Relaxed structures from a DFT study of these cases:
- solid Zr(C14H14)Cl2 (C14H14 has SMILES c1c[cH-]c(C2CCC2c2ccc[cH-]2)c1); molecular crystal, 4 formula units per primitive cell
- gaseous Zr(C14H14)Cl2 (C14H14 has SMILES c1c[cH-]c(C2CCC2c2ccc[cH-]2)c1); 4 formula units per primitive cell

They can include metastable forms, forms that only their symmetry keeps from distorting, and reference structures, such as a clean host or a free molecule. Many lattices were held, and may come from another functional.

The crystal (Zr(C14H14)Cl2), relaxed in rev-vdW-DF2 with the lattice free:
{"group": "P2_1/c", "cell": {"a": 8.947, "b": 12.028, "c": 14.697, "beta": 126.05}, "sites": [["C", "4e", 0.0964, 0.079, 0.6318], ["C", "4e", 0.1651, 0.0135, 0.2036], ["C", "4e", 0.204, 0.1315, 0.601], ["C", "4e", 0.2066, 0.0715, 0.7504], ["C", "4e", 0.2425, 0.0521, 0.148], ["C", "4e", 0.284, 0.0465, 0.3176], ["C", "4e", 0.3812, 0.1208, 0.7935], ["C", "4e", 0.3825, 0.155, 0.7008], ["C", "4e", 0.4102, 0.1086, 0.2274], ["C", "4e", 0.4334, 0.1076, 0.3325], ["C", "4e", 0.4561, 0.7069, 0.7894], ["C", "4e", 0.4615, 0.6622, 0.2929], ["C", "4e", 0.4647, 0.7087, 0.8981], ["C", "4e", 0.4843, 0.166, 0.0856], ["Cl", "4e", 0.0364, 0.2372, 0.3177], ["Cl", "4e", 0.1464, 0.6958, 0.4788], ["H", "4e", 0.0389, 0.535, 0.6652], ["H", "4e", 0.0462, 0.5516, 0.9266], ["H", "4e", 0.1558, 0.151, 0.5152], ["H", "4e", 0.1657, 0.0353, 0.8004], ["H", "4e", 0.1839, 0.0384, 0.0597], ["H", "4e", 0.2624, 0.0309, 0.382], ["H", "4e", 0.3207, 0.6291, 0.2332], ["H", "4e", 0.3276, 0.6731, 0.7146], ["H", "4e", 0.328, 0.6937, 0.8794], ["H", "4e", 0.3356, 0.1522, 0.0208], ["H", "4e", 0.4338, 0.1525, 0.5341], ["H", "4e", 0.4365, 0.611, 0.4315], ["H", "4e", 0.4509, 0.645, 0.0896], ["H", "4e", 0.4982, 0.1272, 0.8819], ["Zr", "4e", 0.1527, 0.2235, 0.2033]]}

A free molecule (14 C, 2 Cl, 14 H and 1 Zr atoms), relaxed in rev-vdW-DF2:
31
pbc="F F F"
H 0.222 -3.037 -2.06
H -0.001 -2.508 -0.369
H -2.426 -2.211 -0.96
H -1.994 -2.03 -2.683
H 0.48 -0.684 -2.807
H -1.662 0.365 -2.228
H 3.015 2.506 0.281
H 3.703 0.154 1.402
H -1.939 0.229 3.218
H -1.823 2.701 2.148
H 1.05 2.037 -1.506
H 2.177 -1.773 0.3
H -1.612 -1.556 1.238
H -1.406 2.44 -0.505
Cl 1.015 -0.905 3.059
Cl 1.109 2.8 2.532
C -0.192 -2.245 -1.421
C -1.667 -1.825 -1.654
C 0.235 -0.787 -1.735
C -1.254 -0.336 -1.484
C 2.602 1.533 0.03
C 2.963 0.299 0.619
C -1.81 0.47 2.166
C -1.749 1.764 1.605
C 1.548 1.29 -0.89
C 2.152 -0.717 0.039
C -1.623 -0.475 1.114
C -1.501 1.625 0.212
C 1.278 -0.116 -0.903
C -1.459 0.233 -0.108
Zr 0.57 0.759 1.35
